LaRhGa4Si2 (P4/mmm)

This crystal was derived from LaRhAl4Si2 (P4/mmm; itself a constructed crystal) by replacing Al by Ga.

We optimised the atoms and lattice with plane-wave r2SCAN, keeping the symmetry. For comparison we relaxed it with the hybrid HSE06, PBEsol and the machine-learned potential PET-MAD-S 1.6.

Computing times, on virtual CPUs of a shared AMD EPYC server
Method | k-points | One run
r2SCAN | 9×9×5 | 50 s on 1 CPU
PBEsol | 9×9×5 | 35 s on 1 CPU
r2SCAN+SOC | 9×9×5 | 92 s on 1 CPU
HSE06 | 9×9×5 | 63 s on 8 CPUs
PET-MAD-S 1.6 | n/a | under 1 s on 1 CPU
PBEsol+DMFT (w2dynamics) | 8×8×4 | not given
One run is the wall time to compute the 8-atom cell from scratch, at fixed geometry with those k-points, plus any analysis of its bands, orbitals and charges, which differs between methods. DMFT's k-points and times are for primitive cells, which can have fewer atoms, and one run covers its bands and all the iterations of its loop.

HSE06 tends to make a metal's bands too wide and its moments too large, so a GGA is often nearer to measurement. The density of states is a broadened average over interpolated bands, and can be 20% or more from the value at the Fermi level itself.

Property | r2SCAN | HSE06 | PBEsol | PET-MAD-S 1.6
Formation energy (eV/atom) | −0.542 | −0.594 | −0.545 | −0.582
Volume per atom (Å³) | 18.29 | 18.27 | 17.94 | 18.02
Bulk modulus (GPa) | 100 | 101 | 102 | 95
Density of states at E_F (states/eV per atom) | 0.33 | 0.25 | 0.35 | n/a
Shear modulus (GPa) | 37 | n/a | 38 | 46
Debye temperature from elasticity (K) | 302 | n/a | 305 | 333
Highest phonon at Γ (cm⁻¹) | n/a | 461 | 452 | 476

It has no band gap in r2SCAN. It has none in HSE06 either. Dynamical mean-field theory (PBEsol+DMFT in w2dynamics; U = 4.5 eV and J = 0.67 eV on Rh d; no 4f states) describes the paramagnet at 600 K. Such results depend on U and J. The paramagnet is a Fermi liquid. It has a mass enhancement of 1.0 and no large unscreened d moment.

At 0 K, PBEsol finds no imaginary vibration at the zone centre.

Tetragonal, P4/mmm (No. 123), with a = 4.342 Å, c = 7.763 Å
Ga 4i (0, 1/2, 0.330)
Si 2h (1/2, 1/2, 0.148)
Rh 1b (0, 0, 1/2)
La 1a (0, 0, 0)